Relaxed surfaces of V3GaSi5 (P3121)

Miller indices refer to the conventional cell with roughly a = 8.0 Å, c = 6.4 Å. A slab's termination, or an adsorbate's site, needn't be the most stable one. Unless it was free, the lattice is the bulk crystal's, which may come from another functional.

A (0001) slab (6 Ga, 30 Si and 18 V atoms), relaxed in r2SCAN:
54
Lattice="7.9209 0 0 -3.9605 6.8597 0 0 0 25.277" pbc="T T F"
Ga -1.994 3.467 7.113
Si 7.232 1.102 7.302
Si 1.92 1.188 7.311
V 0.661 3.478 7.298
Si 3.394 3.454 7.283
Si 1.947 5.73 7.297
Si -0.704 5.769 7.286
V 4.573 1.101 7.429
V -3.341 5.816 7.451
Si 5.929 1.172 9.446
Si -0.687 3.368 9.385
Ga 1.967 3.405 9.415
V 0.621 5.705 9.423
V 0.607 1.062 9.481
Si 3.246 1.114 9.452
V 4.64 3.403 9.488
Si -1.969 5.718 9.451
Si 3.259 5.663 9.463
V -1.282 4.554 11.523
Si 1.373 0.002 11.587
Ga 3.993 0.011 11.58
V 6.684 0.005 11.572
Si -0.004 2.312 11.561
V 2.67 2.316 11.611
Si 5.331 2.268 11.583
Si 1.374 4.59 11.563
Si 3.962 4.571 11.583
Si -0.685 1.19 13.691
Si 2.005 1.152 13.716
Ga -1.987 3.464 13.697
V 0.67 3.47 13.666
Si 3.288 3.485 13.714
Si 1.978 5.717 13.694
V -3.338 5.791 13.705
Si -0.701 5.751 13.694
V 4.584 1.167 13.754
V 0.616 1.057 15.796
Si 5.936 1.154 15.826
Si -0.658 3.368 15.825
Si -1.95 5.721 15.831
V 0.627 5.72 15.789
Si 3.275 5.654 15.814
Si 3.26 1.088 15.892
Ga 1.965 3.406 15.862
V 4.63 3.39 15.854
V 6.707 0.014 17.826
V -1.333 4.511 17.848
Si 0.069 2.256 17.966
V 2.681 2.311 17.979
Si 5.349 2.275 17.991
Si 3.988 4.551 17.98
Si 1.294 4.666 17.994
Si -2.661 6.814 17.975
Ga 3.999 0.007 18.164

A (03-31) slab (15 Ga, 75 Si and 45 V atoms), relaxed in r2SCAN:
135
Lattice="7.9209 0 0 -3.9605 20.3282 0 0 0 23.9206" pbc="T T F"
Ga 6.058 9.137 7.059
Si 2.038 2.348 7.308
Ga 3.706 -0.001 7.433
Si 4.705 2.346 7.438
Si 4.702 15.878 7.447
Si 2.085 15.98 7.36
V 7.298 2.391 7.53
V 3.368 9.037 7.496
Si 0.708 9.121 7.478
V -0.565 15.955 7.504
Si 2.645 6.664 7.649
Si -0.264 6.83 7.633
Si -1.26 13.556 7.625
Si 3.725 13.605 7.649
V 1.151 0.089 7.743
V 5.164 6.84 7.704
Ga 2.02 11.275 7.667
Si 2.65 20.314 7.674
V 1.219 13.719 7.771
Si 0.721 4.385 7.91
Si 5.877 4.432 7.915
Si 4.623 11.097 7.946
Si -2.002 17.994 7.91
V 3.314 4.313 8.04
Si 0.736 17.961 7.966
V 3.385 17.971 8.03
V -0.646 11.222 8.062
V 3.342 1.65 9.506
Si 5.912 1.599 9.469
Si 1.991 8.337 9.453
Si 4.717 8.383 9.538
Ga -1.957 15.119 9.509
Si 0.703 1.619 9.556
V -0.611 8.394 9.569
V 3.317 15.143 9.553
Si 0.704 15.186 9.6
V 1.2 5.973 9.744
V 5.24 12.714 9.669
Si -1.387 19.59 9.744
Ga 3.91 6.017 9.82
Si 6.513 6.022 9.781
Si 0.014 12.817 9.813
Si 2.562 12.762 9.775
V 1.252 19.589 9.777
Si 3.971 19.58 9.833
Si 0.741 10.446 10.04
V -0.63 3.644 10.057
Si 4.671 3.656 10.106
V 3.335 10.352 10.083
Si -3.259 17.217 10.065
V -0.655 17.229 10.098
Si 1.981 3.624 10.167
Si -1.976 10.402 10.152
Ga 2.005 17.214 10.151
V 7.255 0.793 11.639
Si 0.705 7.595 11.634
Si 5.949 7.615 11.637
Si 2.011 14.377 11.64
Si 4.684 14.362 11.634
Ga 1.998 0.822 11.652
Si 4.627 0.829 11.652
V 3.351 7.653 11.661
V -0.598 14.37 11.709
Si 2.584 5.24 11.935
V -2.683 18.75 11.927
Si -0.013 5.227 11.963
V 5.238 5.268 11.993
Si -1.37 12.009 11.96
V 1.238 12.009 11.96
Ga 3.918 12.009 11.96
Si -0.013 18.791 11.958
Si 2.584 18.778 11.985
V -0.598 9.648 12.211
Si 0.667 2.86 12.268
V 3.295 2.896 12.282
Ga 5.959 2.867 12.269
Si 2.011 9.641 12.281
Si 4.684 9.656 12.286
Si -1.972 16.403 12.284
Si 0.705 16.423 12.287
V 3.351 16.365 12.26
Si 0.71 0.034 13.815
Si 5.941 0.066 13.753
V -0.655 6.789 13.823
Ga 2.005 6.804 13.769
Si -1.976 13.615 13.768
V 3.335 13.666 13.837
V 3.33 0.045 13.864
Si 4.661 6.801 13.855
Si 0.741 13.572 13.88
V 1.252 4.429 14.143
Si 3.971 4.438 14.087
Si 0.014 11.201 14.107
Si 2.562 11.256 14.146
Si -1.408 17.996 14.139
Ga 3.91 18.001 14.1
Si 6.534 4.428 14.177
V 1.2 18.045 14.177
Si 0.704 8.832 14.321
V 5.24 11.304 14.251
V 7.302 2.04 14.415
Si 4.663 2.071 14.365
V 3.317 8.875 14.367
Ga 5.964 8.899 14.411
V -0.611 15.624 14.352
Si 4.717 15.635 14.383
Si 1.952 2.091 14.452
Si 1.991 15.681 14.468
V 3.385 6.046 15.891
V -0.646 12.796 15.858
V 3.314 19.705 15.881
Si 5.919 6.024 16.01
Si 0.736 6.057 15.954
Si 4.623 12.921 15.975
Si -2.044 19.586 16.005
Si 0.721 19.633 16.01
V 1.219 10.299 16.149
V 5.111 3.601 16.177
Si 2.65 3.703 16.247
V -2.757 17.178 16.216
Si 3.725 10.413 16.271
Si -1.26 10.462 16.295
Ga 2.02 12.742 16.254
Si -0.264 17.188 16.288
Si 2.645 17.354 16.272
V 3.338 1.299 16.391
V -0.565 8.063 16.416
Si 0.708 14.897 16.443
V 3.368 14.981 16.425
Si 0.744 1.344 16.483
Ga -0.254 3.69 16.487
Si 4.702 8.14 16.474
Si 5.999 1.341 16.612
Si 2.085 8.038 16.561
Ga -1.863 14.88 16.861

A (30-31) slab (15 Ga, 75 Si and 45 V atoms), relaxed in r2SCAN:
135
Lattice="7.9209 0 0 3.9605 20.3282 0 0 0 23.9983" pbc="T T F"
Ga 6.018 13.02 7.215
Si 3.421 13.149 7.335
Si 7.301 19.885 7.332
Si 7.312 6.438 7.365
Ga 3.993 3.991 7.501
Si 2.043 6.345 7.483
V 8.667 13.033 7.473
V 4.605 19.938 7.451
Si 9.953 19.916 7.458
V 4.663 6.478 7.583
Si 1.116 4.069 7.679
Si 7.955 10.722 7.703
Si 4.986 10.799 7.697
Si 4.081 17.539 7.738
V 6.56 17.558 7.749
Si 9.027 17.643 7.662
V 6.575 4.115 7.773
V 2.488 10.884 7.752
Si 3.211 8.448 7.904
Ga 9.906 15.202 7.886
Si 1.975 1.519 8.048
Si 7.217 1.671 7.95
Si 5.973 8.437 8.003
Si 7.236 15.111 8.02
V 4.586 1.547 8.111
V 8.599 8.384 8.155
V 4.676 15.172 8.152
Si 3.28 5.555 9.475
V 8.568 5.668 9.524
Si 7.235 12.378 9.451
Ga 5.966 19.186 9.536
V 8.609 19.169 9.531
Si 11.233 19.168 9.467
Si 5.993 5.615 9.585
Si 9.94 12.408 9.579
V 4.622 12.458 9.565
V 2.627 3.147 9.738
Si 7.866 3.244 9.816
Si 5.288 3.266 9.799
Ga 3.93 10.011 9.832
V 6.619 9.991 9.794
Si 7.897 16.777 9.8
V 10.56 16.797 9.757
Si 9.262 10.026 9.88
Si 5.337 16.796 9.892
Si 2.04 7.644 10.13
V 4.622 7.58 10.104
V 0.68 0.882 10.22
Ga 5.973 0.885 10.178
Si 7.256 7.633 10.236
Si 3.261 14.419 10.215
Si 5.99 14.429 10.151
V 8.567 14.39 10.211
Si 3.301 0.83 10.268
Ga 2 4.824 11.626
Si 7.291 4.868 11.649
Si 5.955 11.61 11.65
V 8.563 11.641 11.627
Si 7.261 18.398 11.637
Si 9.932 18.381 11.645
V 4.671 4.797 11.651
Si 3.272 11.619 11.657
V 4.618 18.433 11.696
Si 1.337 2.448 12.022
Si 3.938 2.46 11.988
V 6.591 2.52 11.998
V 2.63 9.176 12
Si 5.298 9.248 11.976
Si 7.899 9.236 12.01
Ga 3.966 16.012 11.999
V 6.659 16.012 11.999
Si 9.266 16.012 11.999
Si 1.994 0.085 12.349
Si 7.232 0.077 12.342
Si 3.331 6.828 12.35
V 8.632 6.898 12.347
V 4.618 13.591 12.302
V 4.603 0.054 12.371
Ga 5.961 6.871 12.372
Si 7.261 13.626 12.361
Si 9.932 13.643 12.353
Si 7.261 10.866 13.73
Si 3.296 4.062 13.762
V 4.64 10.814 13.778
Ga 9.933 10.811 13.82
Si 5.99 17.595 13.848
V 8.567 17.634 13.787
Si 11.182 17.605 13.784
Si 6.001 4.052 13.868
V 8.583 4.115 13.894
Si 5.301 1.669 14.118
Si 5.337 15.228 14.106
V 2.659 1.704 14.204
Ga 7.89 1.685 14.166
Si 9.249 8.43 14.2
Si 3.906 8.451 14.182
Si 7.897 15.247 14.199
V 10.56 15.227 14.242
V 6.587 8.549 14.261
Si 2.032 6.081 14.413
V 4.622 19.566 14.433
Si 9.94 19.616 14.419
V 4.608 6.028 14.474
Si 7.24 6.14 14.523
Ga 5.966 12.838 14.463
Si 3.312 12.856 14.531
V 8.609 12.854 14.467
Si 7.235 19.646 14.547
V 4.639 3.311 15.843
V 4.676 16.852 15.846
V 8.546 10.149 15.887
Si 2.013 3.258 15.995
Si 3.256 10.024 16.048
Si 5.935 10.176 15.951
Si 7.236 16.913 15.978
Si 7.172 3.247 16.095
Ga 9.906 16.822 16.113
V 6.449 0.811 16.246
V 2.614 7.581 16.226
V 6.56 14.466 16.249
Si 1.025 0.897 16.301
Si 3.995 0.974 16.296
Si 5.077 7.626 16.32
Si 9.027 14.381 16.337
Si 4.081 14.485 16.26
V 8.624 5.217 16.415
Si 6.003 5.351 16.515
Ga 7.954 7.704 16.497
V 4.605 12.086 16.547
Si 9.953 12.108 16.54
V 8.667 18.991 16.526
Si 3.351 5.258 16.633
Si 7.301 12.139 16.666
Si 11.342 18.875 16.663
Ga 6.018 19.004 16.784

A (10-10) slab (6 Ga, 30 Si and 18 V atoms), relaxed in r2SCAN with the first 18 atoms held:
54
Lattice="6.3786 0 0 0 7.9209 0 0 0 27.2058" pbc="T T F"
V 0 3.334 11.842
Si 6.37 0.701 11.876
Si 2.121 1.968 11.891
Si 2.126 4.642 11.938
Si 6.373 5.939 11.917
V 2.083 7.288 11.904
Si 4.243 6.559 13.021
V 4.209 1.304 13.066
Si 4.258 3.975 13.05
Si 0.009 4.622 14.14
Si 2.117 0.661 14.235
Ga 0 1.99 14.171
V 2.169 3.289 14.212
Ga 2.126 5.95 14.204
V 6.336 7.25 14.163
Si 4.247 0.015 15.325
V 4.295 5.265 15.309
Si 4.262 2.598 15.353
Ga 6.289 5.917 7.147
Ga 2.23 2.059 7.161
Si 0.038 0.625 7.329
Si 2.017 4.637 7.439
V 6.341 3.226 7.451
V 2.122 7.28 7.501
Si 4.193 3.873 8.402
V 4.303 1.317 8.452
Si 4.292 6.664 8.478
Si 6.35 4.659 9.526
Si 2.144 0.74 9.646
Si 0.014 1.956 9.639
Si 2.144 5.935 9.602
V 0.074 7.278 9.597
V 2.103 3.338 9.687
Si 4.258 2.6 10.739
V 4.248 5.207 10.732
Ga 4.255 7.897 10.749
Si 6.373 0.699 16.438
Si 2.13 1.962 16.461
V 0.062 3.329 16.466
Si 2.137 4.678 16.51
Si 0 5.917 16.508
V 2.113 7.298 16.54
Ga 4.272 3.951 17.621
Si 4.234 6.544 17.613
V 4.249 1.243 17.684
V 2.031 3.301 18.648
V 0.001 7.29 18.625
Si 2.08 0.714 18.832
Si 6.342 2.022 18.772
Si 0.013 4.718 18.841
Si 2.111 5.899 18.8
V 4.245 5.308 19.84
Si 4.249 7.733 19.839
Si 4.127 2.799 19.855

A (11-20) slab (9 Ga, 45 Si and 27 V atoms), relaxed in r2SCAN with the first 27 atoms held:
81
Lattice="6.3786 0 0 0 13.7194 0 0 0 25.7782" pbc="T T F"
V 2.083 2.308 11.24
V 2.169 11.411 11.24
V 2.126 6.86 11.293
Si 4.243 1.118 11.844
Si 0.009 12.601 11.844
Si 6.37 3.478 11.883
Si 4.252 5.679 11.863
Si 0 8.04 11.863
Si 4.262 10.242 11.883
Si 2.121 4.567 12.53
Si 2.131 9.152 12.53
Ga 2.126 0 12.564
V 6.336 1.146 13.178
V 4.209 3.405 13.216
V 0 5.775 13.171
V 4.252 7.944 13.171
V 0.043 10.314 13.216
V 4.295 12.573 13.178
Si 2.117 2.264 13.907
Si 2.126 6.86 13.908
Si 2.135 11.456 13.907
Si 4.247 1.159 14.527
Ga 0 3.447 14.515
Si 4.258 5.726 14.538
Si 6.373 7.993 14.538
Ga 4.252 10.273 14.515
Si 0.005 12.56 14.527
V 2.128 4.466 7.527
V 2.124 9.253 7.527
V 2.126 0 7.568
Si 0.084 1.149 7.935
Si 4.353 3.633 7.884
Si 6.37 5.52 7.873
Si 4.261 8.2 7.873
Si 6.278 10.087 7.884
Si 4.169 12.57 7.935
Ga 2.126 6.86 8.437
Si 2.192 2.268 8.605
Si 2.06 11.451 8.605
V 4.289 1.042 9.187
V 0.095 3.407 9.232
V 4.305 5.79 9.207
V 6.326 7.929 9.207
V 4.157 10.313 9.232
V 6.342 12.678 9.187
Si 2.126 0 10.016
Si 2.157 4.621 9.996
Si 2.095 9.099 9.996
Ga 4.267 3.407 10.502
Si 0.01 5.69 10.544
Si 4.242 8.029 10.544
Ga 6.364 10.312 10.502
Si 0.002 1.142 10.575
Si 4.25 12.577 10.575
V 2.126 0 15.247
V 2.179 4.557 15.199
V 2.073 9.162 15.199
Si 6.372 1.19 15.773
Si 4.26 3.36 15.819
Si 0.012 5.749 15.752
Si 4.241 7.971 15.752
Si 6.371 10.36 15.819
Si 4.259 12.529 15.773
Si 2.123 2.284 16.51
Si 2.13 11.436 16.51
Ga 2.126 6.86 16.614
V 4.261 1.03 17.113
V 4.322 5.652 17.132
V 6.309 8.067 17.132
V 6.37 12.689 17.113
V 6.378 3.479 17.171
V 4.253 10.24 17.171
Si 2.126 0 17.832
Si 2.136 4.564 17.805
Si 2.117 9.156 17.805
Si 0.121 1.313 18.244
Si 0.139 5.85 18.219
Si 4.113 7.869 18.219
Si 4.132 12.406 18.244
Ga 4.096 3.206 18.414
Ga 0.157 10.514 18.414

A (02-21) slab (12 Ga, 60 Si and 36 V atoms), relaxed in r2SCAN:
108
Lattice="7.9209 0 0 -3.9605 14.4846 0 0 0 25.7291" pbc="T T F"
Ga 1.959 5.42 7.194
Si 4.761 4.705 7.34
Si -1.277 7.861 7.272
Si 3.738 7.861 7.336
V 1.23 7.917 7.441
Si 2.097 10.222 7.378
V -0.834 5.512 7.512
Si 4.693 10.128 7.457
V -0.564 10.199 7.523
Ga 3.68 0.015 8.081
Si -2.011 12.128 8.246
Si 0.749 12.098 8.285
Si 2.651 14.47 8.34
V 1.141 0.05 8.42
Si 4.739 2.322 8.405
Si 1.917 2.367 8.368
V 3.383 12.102 8.366
V 7.26 2.383 8.516
V 5.346 6.609 9.145
Si 0.675 4.317 9.237
V 3.277 4.216 9.266
Si 2.626 6.693 9.29
Si 5.934 4.235 9.439
Si 0.066 6.758 9.369
Ga -1.965 9.061 9.392
V 3.309 9.108 9.433
Si 0.716 9.126 9.463
Si 4.662 11.049 10.269
V -0.656 11.056 10.285
Si -1.38 13.444 10.278
V 1.255 13.449 10.303
Si 0.671 1.322 10.436
Si 5.924 1.321 10.359
V 3.336 1.361 10.358
Ga 2.011 11.045 10.358
Si 3.973 13.42 10.381
V -0.628 3.237 11.32
Si 1.976 3.206 11.342
Si 4.645 3.205 11.348
Ga 3.945 5.608 11.299
Si -1.357 5.628 11.376
V 1.252 5.603 11.351
V -0.611 8.004 11.438
Si 2.019 8.016 11.352
Si 4.677 8.009 11.371
Si 0.701 9.927 12.322
V -2.661 12.293 12.337
Si 0.01 12.325 12.335
Ga 1.994 0.236 12.372
Si 4.624 0.223 12.395
V 7.251 0.201 12.387
Si -1.987 9.906 12.357
V 3.344 9.887 12.358
Si 2.604 12.313 12.401
Si 0.664 2.146 13.335
V 3.291 2.168 13.342
Si 2.604 4.541 13.328
Ga 5.954 2.133 13.358
Si 0.01 4.528 13.395
V 5.26 4.561 13.393
Si 0.701 6.927 13.407
Si 5.934 6.947 13.372
V 3.344 6.966 13.371
V -0.611 8.85 14.291
Si 2.019 8.837 14.378
Si 4.677 8.845 14.358
Si -1.357 11.226 14.353
Ga 3.945 11.245 14.43
V 1.252 11.251 14.378
Si -3.276 13.649 14.381
V -0.628 13.617 14.41
Si 1.976 13.648 14.387
Si 4.631 1.047 15.293
Si 3.973 3.434 15.348
Si 1.963 1.048 15.37
V 7.297 1.008 15.371
V 1.255 3.405 15.426
V -0.656 5.798 15.444
Ga 2.011 5.808 15.371
Si 6.541 3.41 15.451
Si 4.662 5.805 15.46
Si 0.716 7.728 16.266
V 3.309 7.746 16.296
Ga -1.965 7.793 16.337
Si -1.987 12.618 16.29
Si 0.066 10.096 16.36
Si 2.626 10.161 16.439
Si 0.675 12.537 16.492
V 3.277 12.638 16.463
V -2.575 10.245 16.584
V -0.661 14.47 17.213
Si 0.779 0.047 17.324
V 5.101 2.319 17.309
Si 5.878 0.002 17.361
Si 2.651 2.384 17.389
Si 0.749 4.756 17.445
V 3.383 4.752 17.363
Si 5.909 4.726 17.483
Ga -0.28 2.354 17.649
V -0.564 6.655 18.206
V -0.834 11.342 18.217
Si 4.693 6.726 18.272
V 1.23 8.937 18.288
Si 2.097 6.632 18.351
Si 3.738 8.992 18.393
Si -3.16 12.149 18.389
Si -1.277 8.993 18.457
Ga 1.959 11.434 18.535

A (20-21) slab (12 Ga, 60 Si and 36 V atoms), relaxed in r2SCAN:
108
Lattice="7.9209 0 0 3.9605 14.4846 0 0 0 25.7403" pbc="T T F"
Ga 10.044 8.525 7.114
Si 9.075 11.571 7.343
Si 7.303 13.89 7.308
Si 7.223 9.114 7.423
Si 4.051 11.541 7.351
V 6.577 11.523 7.398
V 4.6 13.929 7.436
Si 9.945 13.893 7.448
V 4.638 9.19 7.522
Ga 3.997 3.75 8.119
Si 1.979 1.233 8.318
Si 7.208 1.381 8.252
Si 1.102 3.785 8.307
V 4.589 1.254 8.402
V 6.565 3.811 8.421
Si 2.07 6.064 8.406
Si 7.178 6.167 8.401
V 4.627 6.219 8.508
V 10.61 10.444 9.221
Si 5.957 8.071 9.317
Si 7.943 10.454 9.312
Si 11.227 12.857 9.332
Si 3.253 8.025 9.374
V 8.537 7.999 9.362
Si 5.374 10.483 9.423
Ga 5.966 12.889 9.387
V 8.6 12.873 9.381
V 2.631 2.6 10.217
Ga 5.971 0.289 10.349
Si 5.288 2.703 10.314
Si 7.87 2.676 10.314
Si 3.28 5.033 10.3
V 8.547 5.134 10.338
Si 3.305 0.23 10.424
V 0.669 0.284 10.386
Si 5.945 5.075 10.425
Si 2.008 6.935 11.334
V 4.58 6.911 11.345
Si 9.286 9.345 11.335
Si 7.264 11.796 11.341
Si 9.927 11.762 11.345
Si 7.238 6.953 11.395
Ga 3.978 9.37 11.354
V 6.675 9.365 11.37
V 4.604 11.818 11.413
Ga 1.985 3.982 12.317
Si 7.268 4.029 12.339
Si 1.35 1.574 12.379
Si 3.954 1.59 12.359
V 6.611 1.643 12.382
V 4.65 3.965 12.355
V 8.558 13.639 12.434
Si 5.947 13.665 12.355
Si 11.172 13.652 12.395
Si 3.251 10.692 13.345
V 8.558 10.706 13.306
Si 3.307 5.83 13.402
Ga 5.946 5.878 13.424
V 8.611 5.895 13.385
V 2.651 8.217 13.358
Si 5.311 8.286 13.361
Si 7.915 8.27 13.382
Si 5.947 10.679 13.385
Si 3.277 2.907 14.345
V 4.604 12.527 14.327
V 2.714 0.495 14.37
Si 5.326 0.514 14.405
Ga 7.939 0.49 14.386
Si 5.968 2.925 14.406
V 8.541 2.948 14.395
Si 7.264 12.548 14.4
Si 9.927 12.583 14.395
Si 1.985 4.784 15.315
Si 7.265 9.63 15.317
V 4.587 4.726 15.402
Si 7.24 4.827 15.441
Si 3.909 7.184 15.427
Si 9.248 7.157 15.426
V 4.63 9.575 15.354
Ga 9.932 9.571 15.391
V 6.591 7.26 15.523
Si 5.374 13.861 16.317
Si 1.997 1.789 16.424
Si 7.213 1.835 16.366
V 4.576 1.861 16.378
Si 3.306 11.488 16.408
Ga 5.966 11.455 16.354
V 8.6 11.471 16.359
Si 7.943 13.891 16.429
V 10.61 13.901 16.519
V 8.587 3.641 17.232
Si 3.218 3.692 17.339
Si 6.03 3.795 17.334
V 2.605 6.049 17.319
V 8.549 8.606 17.339
Si 5.063 6.075 17.433
Si 5.939 8.627 17.422
Si 3.247 8.479 17.489
Ga 7.958 6.11 17.621
V 0.678 0.67 18.218
Si 3.263 0.746 18.317
V 4.6 10.415 18.304
Si 9.945 10.452 18.292
V 6.577 12.821 18.343
Si 7.303 10.455 18.432
Si 4.051 12.804 18.389
Si 9.075 12.773 18.397
Ga 6.084 1.334 18.626

A (11-21) slab (12 Ga, 60 Si and 36 V atoms), relaxed in r2SCAN with the first 42 atoms held:
108
Lattice="10.1699 0 0 0.9161 10.1286 0 0 0 28.0624" pbc="T T F"
Si 3.491 1.675 11.776
V 8.71 3.278 11.792
Si 10.535 5.044 11.8
V 5.693 6.67 11.777
Si 7.471 8.424 11.787
V 2.594 10.11 11.805
V 5.884 2.249 12.402
V 2.716 5.608 12.357
V 9.823 8.974 12.424
Si 9.738 1.175 12.926
V 1.412 2.842 12.882
Si 6.66 4.549 12.941
V 8.489 6.287 12.898
Ga 3.598 7.911 12.919
V 5.437 9.647 12.959
Si 6.881 0.101 13.478
Ga 3.784 3.458 13.504
Si 0.714 6.838 13.473
Ga 9.536 4.089 14.04
Si 4.638 5.753 14.009
Si 1.56 9.118 14.031
Si 2.472 0.688 14.053
Si 7.734 2.356 14.052
Si 6.457 7.435 14.057
Si 4.794 1.314 14.65
Si 1.729 4.646 14.64
Si 8.804 8.044 14.646
V 8.777 0.196 15.141
Si 7.492 5.33 15.14
Si 0.385 1.951 15.152
V 5.679 3.636 15.17
V 2.54 6.933 15.157
Si 4.365 8.699 15.164
V 6.717 9.263 15.722
V 2.737 2.501 15.789
V 9.885 5.904 15.767
V 5.413 6.497 16.246
Ga 6.683 1.437 16.284
V 8.522 3.173 16.324
Si 3.568 4.83 16.291
Si 10.66 8.204 16.305
V 2.32 9.942 16.263
Si 7.526 8.64 7.305
Si 3.162 1.325 7.418
Si 9.458 10.124 7.372
Si 0.749 0.787 8.032
Si 4.8 7.453 8.015
Si 7.768 4.272 8.117
Si 6.578 1.216 8.406
Si 10.682 8.084 8.42
V 5.591 9.829 8.438
V 1.795 3.037 8.511
Si 3.526 4.778 8.473
V 8.671 6.634 8.504
V 8.867 1.952 8.98
V 2.829 8.73 9.046
V 5.819 5.38 9.135
Ga 9.891 4.331 9.254
V 4.441 2.623 9.525
Si 6.641 7.685 9.541
V 1.486 6.025 9.607
V 8.545 9.23 9.6
Si 2.665 0.866 9.675
Si 6.839 3.142 10.057
Si 3.788 6.6 10.109
Ga 10.872 9.926 10.145
Si 0.637 2.143 10.613
Si 7.772 5.443 10.647
Ga 5.551 0.435 10.677
Si 2.479 3.798 10.719
Si 9.587 7.148 10.709
Si 4.67 8.832 10.693
Si 7.907 0.999 11.267
Si 4.807 4.384 11.28
Si 1.727 7.795 11.288
Si 3.793 0.361 16.846
Si 0.701 3.755 16.848
Ga 7.794 7.092 16.894
Si 8.629 9.398 17.336
Si 9.522 0.956 17.409
Si 4.639 2.626 17.357
Si 6.458 4.329 17.428
Si 1.541 5.987 17.418
Ga 3.361 7.696 17.411
Si 5.715 8.302 17.994
Si 1.711 1.57 18.052
Si 8.791 4.991 18.098
Si 1.349 9.053 18.428
V 5.658 0.432 18.498
V 2.596 3.812 18.458
Si 7.417 2.183 18.587
V 9.731 7.317 18.591
Si 4.312 5.527 18.656
V 9.744 2.784 18.975
V 6.668 6.129 19.117
V 3.712 9.55 19.115
V 8.46 0.013 19.536
V 5.346 3.412 19.538
Si 3.625 1.683 19.646
V 2.219 6.874 19.615
Si 7.569 8.433 19.577
Ga 0.561 4.97 19.773
Si 4.675 7.463 20.088
Si 7.736 3.971 20.151
Ga 0.653 0.825 20.277
Si 10.908 8.512 20.631
Si 5.557 9.812 20.75
Ga 6.66 1.38 20.968

A (21-30) slab (12 Ga, 60 Si and 36 V atoms), relaxed in r2SCAN with the first 45 atoms held:
108
Lattice="6.3786 0 0 0 20.9568 0 0 0 26.2767" pbc="T T F"
V 6.336 1.993 11.177
Si 6.373 8.974 11.219
Si 0 15.999 11.176
Si 4.258 6.748 11.647
V 2.083 10.253 11.648
Si 4.252 13.681 11.622
Si 2.131 17.218 11.621
V 4.295 20.7 11.611
Si 2.117 3.229 11.682
Ga 0 4.505 12.056
Si 6.37 11.523 12.058
V 0.043 18.488 12.075
Si 4.247 2.261 12.5
V 2.169 5.72 12.52
Si 4.243 9.199 12.465
Si 2.121 12.715 12.487
V 4.252 16.152 12.478
Si 2.135 19.74 12.538
Si 0.009 7.003 12.888
V 0 14.023 12.888
Si 0.005 20.942 12.938
V 2.126 1.26 13.432
Si 4.262 4.693 13.373
Ga 2.126 8.237 13.384
V 4.209 11.704 13.38
Si 2.126 15.227 13.407
Ga 4.252 18.693 13.359
Si 0 2.527 13.769
V 6.336 9.478 13.77
Si 6.373 16.459 13.811
Si 4.252 0.209 14.215
Si 2.131 3.746 14.214
V 4.295 7.227 14.203
Si 4.258 14.233 14.24
V 2.083 17.738 14.24
Si 2.117 10.714 14.275
Ga 0 11.99 14.649
V 0.043 5.016 14.667
Si 6.37 19.008 14.651
V 4.252 2.68 15.071
Si 2.135 6.267 15.13
Si 4.247 9.746 15.092
V 2.169 13.204 15.113
Si 4.243 16.683 15.058
Si 2.121 20.2 15.08
Si 4.338 15.44 7.415
Ga 2.228 14.351 8.011
Si 0.218 12.907 8.067
V 4.13 17.679 8.294
Si 4.053 10.97 8.435
V 2.094 7.294 8.466
Si 6.367 8.44 8.564
V 6.345 15.305 8.7
Si 4.192 6.326 9.032
Si 2.066 9.684 9.064
V 4.328 13.324 9.053
Si 2.066 16.744 9.097
Si 4.248 20.085 9.093
V 2.252 2.97 9.249
Ga 6.37 18.055 9.217
Si 6.375 3.849 9.498
V 6.376 10.963 9.471
Si 4.368 1.813 9.683
Si 2.09 5.301 9.938
V 4.226 8.724 9.88
Si 2.121 12.279 9.886
Si 4.226 15.761 9.915
V 2.178 19.141 10.069
V 6.345 6.558 10.265
Si 0.007 13.436 10.435
Si 0.021 20.405 10.351
Ga 2.159 0.779 10.584
V 4.184 4.217 10.714
Ga 4.255 11.235 10.84
V 2.117 14.728 10.811
Si 4.306 18.135 10.772
Si 2.119 7.753 10.882
Si 0.004 14.477 15.435
V 0 0.558 15.48
Si 0.003 7.452 15.511
V 2.111 8.727 15.986
Si 4.259 12.159 15.95
V 4.184 19.14 15.975
Si 2.106 1.778 16.053
Ga 4.273 5.103 16.107
Ga 2.1 15.744 16.064
Si 0.022 10.032 16.268
Si 6.34 3.085 16.361
V 6.259 17.013 16.379
V 1.983 4.285 16.7
Si 4.26 0.591 16.842
V 4.321 14.66 16.801
Si 4.28 7.788 16.883
Si 2.14 11.205 16.852
Si 2.014 18.305 16.869
V 0.022 12.503 17.24
Si 0.042 5.63 17.255
Si 4.022 17.042 17.44
Ga 6.26 19.667 17.415
V 2.177 20.692 17.485
Si 2.177 6.685 17.604
V 4.316 10.154 17.632
Si 2.151 13.701 17.668
Si 0.134 15.022 17.841
V 0.15 8.112 17.931
Si 2.289 9.112 18.546
Ga 4.14 12.507 18.536
Si 0.138 10.512 18.687
